Relaxed structures: amorphous Si90Mg10 oxynitride with 27% N

A learned potential made each cell by melting and quenching, and set its density. DFT then relaxed only the atoms.

A cell of the glass (Mg3N14O38Si28), relaxed in r2SCAN:
83
Lattice="10.2682 0 0 0 10.2682 0 0 0 10.2682" pbc="T T T"
O 9.731 5.155 0.066
Si 10.025 0.416 0.193
N 8.384 1.064 0.216
O 6.931 9.067 0.253
Mg 1.992 3.051 0.386
N 5.042 4.935 0.423
O 1.025 1.35 0.669
O 4.404 7.503 1.087
Si 7.837 9.963 1.287
N 9.505 9.487 1.422
N 4.315 0.637 1.451
O 1.761 8.894 1.493
Si 10.09 5.265 1.684
N 1.316 4.298 1.998
O 0.001 6.828 1.978
Mg 2.278 0.337 2.122
Si 0.422 8.411 2.162
Mg 5.556 4.728 2.313
O 8.928 4.67 2.736
Si 4.352 7.441 2.701
Si 5.099 0.131 2.81
N 6.828 9.987 2.804
O 2.938 6.572 3.065
O 3.864 4.027 3.199
Si 2.499 5.046 3.186
N 5.62 6.478 3.285
O 4.292 9.002 3.268
Si 1.109 3.063 3.407
N 2.263 1.877 3.5
O 9.899 2.432 3.477
O 7.313 2.772 3.745
O 0.679 8.531 3.808
Si 8.757 3.499 3.916
N 4.961 1.493 3.989
Si 3.636 2.574 4.185
N 1.508 4.426 4.472
O 8.595 8.713 4.503
Si 7.146 9.362 4.452
Si 6.384 1.908 4.847
Si 6.082 6.587 4.887
Si 10.012 8.228 5.088
O 6.181 8.218 5.153
O 7.545 5.989 5.286
O 9.984 6.65 5.512
N 6.964 0.434 5.555
N 9.065 3.881 5.589
N 3.531 3.357 5.801
O 5.14 5.628 5.851
O 6.121 3.058 5.957
Si 8.891 5.554 6.036
Si 2.061 4.232 6.113
Si 4.962 4.107 6.441
O 0.123 9.025 6.445
O 10.002 1.312 6.526
Si 9.706 2.869 6.892
O 2.38 5.635 6.874
O 4.75 9.992 6.966
O 0.941 3.519 7.102
Si 6.368 10.205 7.124
O 2.102 0.321 7.192
Si 0.488 0.085 7.295
O 2.843 8.146 7.547
O 8.97 5.491 7.67
Si 3.343 9.676 7.697
O 7.094 8.901 7.791
O 5.044 4.218 8.036
Si 2.292 6.72 8.088
O 6.678 1.106 8.202
O 8.801 2.74 8.268
O 0.761 6.778 8.658
O 0.058 10.242 8.874
Si 9.564 6.188 9.027
Si 7.655 1.967 9.198
O 5.77 7.144 9.168
Si 7.064 8.102 9.22
O 3.232 6.286 9.311
O 3.647 10.047 9.257
O 8.477 7.315 9.407
Si 5.093 3.676 9.581
N 3.774 2.572 9.748
O 6.57 2.976 9.852
Si 4.635 6.458 10.138
Si 4.042 1.012 10.187

A cell of the glass (Mg3N14O38Si28), relaxed in r2SCAN:
83
Lattice="10.2682 0 0 0 10.2682 0 0 0 10.2682" pbc="T T T"
Si 1.014 6.616 0.128
O 8.34 1.545 0.255
Si 4.605 1.73 0.396
Si 5.596 6.416 0.394
O 0.786 1.974 0.526
O 5.878 2.758 0.515
N 6.414 8.004 0.646
O 5.46 0.305 0.746
N 8.422 4.117 0.833
O 2.115 5.628 0.821
Si 7.465 2.702 1.018
O 0.759 7.734 1.259
Si 0.272 9.272 1.309
O 3.353 1.806 1.431
Si 7.739 7.972 1.728
Si 1.742 1.472 1.768
N 4.774 6.087 1.926
O 8.406 6.525 1.863
N 8.946 9.178 1.977
Si 3.058 5.672 2.116
N 1.447 10.128 2.141
Si 8.806 4.997 2.265
O 7.287 2.344 2.624
Mg 5.799 10.069 2.721
O 0.061 4.773 2.783
O 4.436 8.75 2.802
O 1.221 2.338 3.041
O 2.72 4.361 2.958
O 2.838 6.922 3.213
O 7.08 8.439 3.232
Si 4.511 7.228 3.258
Mg 2.581 9.07 3.387
Si 1.256 3.881 3.489
O 7.794 4.688 3.497
Si 8.516 9.224 3.618
Si 7.347 3.229 4.021
O 5.155 0.766 4.141
O 8.098 0.34 4.283
O 9.514 8.473 4.607
O 4.983 6.979 4.789
O 6.001 3.304 4.883
O 8.541 2.71 5.013
O 1.158 3.993 5.077
O 3.234 9.572 5.331
Si 4.737 0.179 5.527
Si 8.626 1.211 5.578
O 3.685 4.013 5.883
N 10.136 0.526 6.031
Si 9.877 9.043 6.118
Si 5.032 3.181 6.181
N 5.787 9.186 6.222
Si 5.144 7.564 6.32
Si 2.125 3.997 6.411
N 4.557 1.537 6.59
N 0.946 8.202 6.577
O 7.515 0.949 6.745
Si 2.441 8.935 6.719
O 8.479 8.811 6.994
O 6.137 6.539 7.129
N 1.969 2.477 7.204
N 3.655 7.768 7.207
Si 7.107 9.699 7.198
Si 0.868 1.172 7.308
O 1.787 5.207 7.33
O 5.756 3.929 7.458
N 2.228 0.083 7.688
Si 3.277 1.472 7.733
Mg 0.585 6.539 7.73
O 8.203 4.787 8.039
Si 6.591 5.21 8.009
O 9.997 1.555 8.422
O 6.648 9.699 8.765
Si 3.518 7.556 8.885
O 3.982 1.733 9.188
O 1.933 7.389 9.225
N 9.927 6.063 9.603
O 4.374 6.378 9.567
O 4.198 8.884 9.585
Si 8.484 5.189 9.663
N 6.748 5.607 9.702
Si 9.86 1.22 9.984
Si 5.707 9.279 10.004
O 10.178 9.896 10.11

A cell of the glass (Mg3N14O36Si27), relaxed in r2SCAN:
80
Lattice="10.1411 0 0 0 10.1411 0 0 0 10.1411" pbc="T T T"
O 4.634 9.78 0.12
O 9.775 5.595 0.152
O 3.626 7.292 0.201
Si 1.04 1.859 0.318
O 7.866 2.024 0.401
O 7.357 4.975 0.833
O 10.045 0.937 1.05
Si 4.214 8.519 1.072
O 4.143 1.992 1.191
Si 8.687 5.788 1.342
Si 7.356 8.651 1.465
O 1.699 2.599 1.609
O 8.321 7.349 1.622
Si 8.661 1.396 1.768
N 5.702 8.242 1.97
O 3.068 9.061 2.118
Si 3.124 2.446 2.375
N 7.966 10.048 2.401
O 9.074 5.121 2.75
O 8.841 2.53 2.995
N 3.317 3.995 3.092
O 1.673 6.359 3.43
O 3.15 1.177 3.463
Si 3.053 9.686 3.63
Si 5.49 7.857 3.667
Si 9.225 3.956 3.843
O 5.356 6.186 3.788
Si 2.039 4.904 3.914
Si 4.506 4.796 4.087
Si 7.69 9.948 4.143
O 6.891 8.502 4.342
O 6.63 1.033 4.356
O 5.527 3.552 4.426
N 4.169 8.651 4.493
O 1.614 9.373 4.478
N 0.69 4.051 4.586
Mg 2.422 7.328 4.939
O 3.275 5.358 5.082
Si 5.892 2.17 5.201
N 9.01 0.014 5.32
N 8.507 4.396 5.437
Si 0.418 9.303 5.646
O 4.686 1.398 5.972
O 0.552 7.675 5.994
Si 10.081 4.15 6.173
O 6.843 2.61 6.421
Mg 4.811 9.338 6.485
O 9.921 2.583 6.654
Si 7.351 4.133 6.702
Si 9.408 1.058 6.79
O 6.114 5.221 6.776
N 0.582 0.034 7.113
O 4.058 3.759 7.082
O 2.459 1.82 7.193
Si 4.021 2.166 7.327
O 3.179 9.445 7.426
N 0.238 5.238 7.505
Si 0.253 7.066 7.588
Si 4.766 5.03 7.749
O 6.478 9.002 7.656
Si 2.09 0.363 7.885
O 3.818 6.321 7.894
O 8.901 7.754 7.867
O 8.425 1.259 8.161
N 7.82 3.989 8.422
Si 7.466 8.061 8.539
N 4.832 1.61 8.67
N 1.395 7.507 8.651
Mg 6.491 0.459 8.949
O 6.923 6.635 9.034
Si 2.699 6.638 9.128
Si 8.626 2.634 9.161
Si 0.575 4.749 9.216
O 5.326 4.657 9.235
Si 6.874 5.06 9.44
N 0.133 3.047 9.516
N 2.191 0.905 9.603
O 2.139 5.092 9.552
Si 3.9 1.102 9.97
O 7.45 9.028 9.972

A cell of the glass (Mg3N14O38Si28), relaxed in r2SCAN:
83
Lattice="10.2682 0 0 0 10.2682 0 0 0 10.2682" pbc="T T T"
O 8.044 8.387 0.044
Si 2.628 3.844 0.204
O 6.155 0.134 0.458
N 0.433 7.487 0.528
O 2.673 9.02 0.633
Si 9.677 4.103 0.831
N 1.116 4.59 0.793
Si 3.765 7.833 0.871
N 8.756 5.678 0.98
O 2.859 6.515 1.171
O 3.868 3.959 1.292
O 0.705 0.844 1.414
Si 1.275 6.245 1.473
Si 6.567 0.957 1.793
O 8.171 0.788 1.861
O 5.997 2.517 1.962
O 4.799 7.803 2.143
Si 9.643 1.38 2.229
N 9.381 3.084 2.171
Si 5.146 3.892 2.276
N 6.155 5.284 2.438
Si 7.888 5.774 2.567
Si 1.462 0.523 2.896
O 5.908 0.098 2.96
Si 5.667 6.838 3.126
O 1.682 9.158 3.065
O 2.832 1.245 3.211
N 1.023 6.412 3.251
N 7.343 7.317 3.297
N 0.066 1.033 3.743
N 8.82 5.088 3.818
Si 9.352 3.401 3.881
O 4.465 3.837 3.877
Si 1.114 7.978 3.95
O 9.784 8.359 4.316
Mg 3.828 2.001 4.54
Si 0.123 5.493 4.514
Si 6.005 10.186 4.545
O 0.531 3.889 4.558
N 4.787 6.515 4.648
Si 8.187 8.066 4.613
N 8.333 2.401 4.828
O 4.808 9.135 4.828
O 7.529 9.587 4.893
Si 4.816 4.875 5.182
O 2.356 7.929 5.223
N 5.655 1.395 5.27
Si 6.79 2.588 5.262
Mg 9.35 0.561 5.362
Si 4.032 7.884 5.478
N 6.229 4.1 5.807
N 0.136 6.236 6.055
O 7.998 7.362 6.074
O 3.726 4.736 6.409
O 0.216 9.641 6.658
Mg 1.173 7.817 6.909
Si 9.005 6.422 6.99
O 4.306 8.051 7.076
Si 6.86 4.232 7.413
O 8.163 5.118 7.435
O 1.995 1.125 7.622
O 9.77 1.618 7.678
O 4.128 2.569 7.847
Si 0.577 0.368 7.867
O 7.37 2.749 7.89
Si 4.086 4.198 7.937
O 5.595 4.725 8.301
O 6.321 9.181 8.422
O 9.307 7.01 8.52
Si 4.711 8.838 8.476
Si 3.217 1.454 8.63
O 2.039 7.957 8.566
O 4.006 0.036 8.728
Si 8.622 2.095 8.728
O 3.066 4.651 9.094
O 8.152 0.665 9.309
O 0.567 9.917 9.324
Si 7.209 9.67 9.7
O 9.204 3.187 9.791
O 4.623 7.828 9.758
Si 1.428 8.616 9.877
O 2.661 2.258 9.963
Si 9.132 7.136 10.183

A cell of the glass (Mg3N14O38Si28), relaxed in r2SCAN:
83
Lattice="10.2682 0 0 0 10.2682 0 0 0 10.2682" pbc="T T T"
O 0.416 6.371 0.016
O 8.008 2.448 0.081
N 2.867 7.733 0.089
Si 0.808 4.8 0.363
O 6.68 5.591 0.448
N 5.771 8.071 0.408
Si 7.279 7.115 0.547
O 1.748 10.057 0.496
Si 4.355 7.028 0.552
Mg 4.547 2.631 0.727
Si 1.613 6.945 0.975
O 9.823 4.094 1.061
O 5.336 0.521 1.166
Si 8.926 2.802 1.342
N 2.066 5.321 1.445
O 9.824 1.489 1.695
O 8.262 7.299 1.85
O 4.38 6.451 2.05
Si 1.896 9.529 2.044
O 1.151 8.061 2.098
O 3.485 9.3 2.375
N 4.347 3.686 2.528
Si 3.468 5.15 2.494
O 8.076 3.151 2.671
Si 4.806 10.209 2.7
Si 0.096 1.477 3.234
N 1.384 0.334 3.301
O 0.584 3.073 3.433
Si 8.726 6.984 3.386
O 6.003 9.571 3.488
O 9.981 5.835 3.565
N 4.105 1.149 3.782
Si 4.777 2.811 3.944
O 2.878 5.798 3.886
Si 7.959 2.638 4.219
O 7.528 6.239 4.2
N 9.004 1.151 4.303
Si 0.105 4.393 4.265
Si 2.609 0.646 4.512
N 6.35 2.419 4.57
N 8.694 8.371 4.558
Mg 6.11 0.424 5.024
O 8.998 3.79 5.053
O 3.867 3.431 5.164
Si 9.002 9.934 5.256
O 1.9 1.802 5.419
Si 2.537 5.948 5.429
Si 7.68 7.217 5.525
O 2.95 9.693 5.544
N 1.323 4.593 5.596
Si 2.469 3.233 5.92
O 6.13 7.601 5.932
O 1.885 7.344 5.961
O 0.06 10.054 6.219
O 3.951 5.819 6.255
O 7.668 10.155 6.375
Si 2.622 8.601 6.722
N 8.586 6.593 6.768
Mg 9.522 4.749 6.854
Si 5.05 6.85 6.91
O 4.043 8.082 7.342
O 2.783 3.217 7.483
Si 0.454 0.09 7.79
O 7.588 1.97 7.877
Si 7.799 0.369 8.01
N 6.051 6.073 8.061
N 1.772 9.276 8.089
O 0.945 1.572 8.24
Si 7.821 6.178 8.186
N 8.309 4.552 8.473
O 9.261 10.18 8.518
Si 2.025 2.688 8.825
Si 7.531 3.186 8.977
O 6.676 10.106 9.055
O 1.124 3.979 9.277
O 5.896 3.518 9.375
Si 5.704 5.154 9.446
O 8.092 7.265 9.421
O 4.106 9.862 9.393
Si 2.616 9.256 9.613
O 3.03 2.265 9.948
O 4.254 5.62 9.913
Si 5.528 9.694 10.137

A cell of the glass (Mg3N14O38Si28), relaxed in r2SCAN:
83
Lattice="10.2682 0 0 0 10.2682 0 0 0 10.2682" pbc="T T T"
O 6.506 2.413 0.067
O 2.492 9.831 0.097
Si 8.177 8.683 0.308
N 3.311 2.107 0.637
O 8.971 2.454 0.617
O 6.769 7.977 0.698
O 4.843 4.131 0.982
Si 0.137 2.022 1.133
O 10.164 6.352 1.139
O 4.147 7.963 1.122
Si 6.04 3.096 1.453
O 0.833 3.279 1.897
Si 5.616 7.893 1.857
N 9.022 8.674 1.893
O 7.167 4.125 1.98
O 0.048 0.805 2.193
Si 3.681 1.712 2.343
N 5.404 1.83 2.432
Si 9.516 7.088 2.444
O 7.802 0.666 2.71
O 5.726 9.286 2.742
N 5.691 6.47 2.769
Si 9.187 10.106 2.859
O 3.081 0.406 2.998
Si 6.914 5.352 3.047
Si 6.25 0.505 3.134
O 8.382 6.118 3.131
O 3.144 3.064 3.169
Si 1.625 3.616 3.256
O 1.959 5.22 3.454
Mg 4.012 5.704 3.537
O 0.423 7.315 3.579
O 6.346 4.322 4.274
O 9.535 9.836 4.424
O 0.78 3.106 4.514
Si 1.477 6.47 4.476
Mg 2.821 9.409 4.471
O 6.213 0.663 4.747
N 2.969 7.195 4.837
O 4.459 5.115 5.628
Si 5.625 3.923 5.695
O 0.838 5.84 5.801
O 3.89 10.194 5.912
Si 10.054 10.013 5.986
Si 5.281 0.741 6.062
Si 0.564 2.844 6.101
O 1.259 9.339 6.097
N 4.76 2.437 6.211
Si 3.881 6.59 6.178
O 0.005 1.349 6.261
O 5.09 7.619 6.437
N 9.642 3.915 6.74
O 6.86 4.052 6.718
O 2.047 3.09 6.8
O 8.926 6.644 6.949
Si 10.124 5.549 7.059
N 8.867 9.485 7.162
Si 3.466 2.545 7.402
Mg 2.752 9.603 7.39
N 6.12 10.214 7.362
Si 8.164 3.495 7.488
O 3.14 6.109 7.553
Si 5.512 8.584 7.73
Si 8.514 7.92 7.857
Si 7.709 0.239 8.049
N 8.062 1.9 8.146
O 6.919 7.864 8.167
O 2.899 1.184 8.279
O 4.152 3.369 8.615
N 0.569 5.732 8.588
N 4.133 8.646 8.661
Si 2.243 5.942 8.885
O 8.12 4.168 8.999
N 9.185 7.826 9.455
Si 7.947 2.688 9.691
O 7.829 10.038 9.677
N 1.948 7.362 9.804
Si 2.43 1.079 9.904
Si 0.257 6.884 9.892
O 0.893 1.575 10.028
O 2.699 4.818 9.975
Si 3.285 8.419 10.08
Si 3.745 3.612 10.185
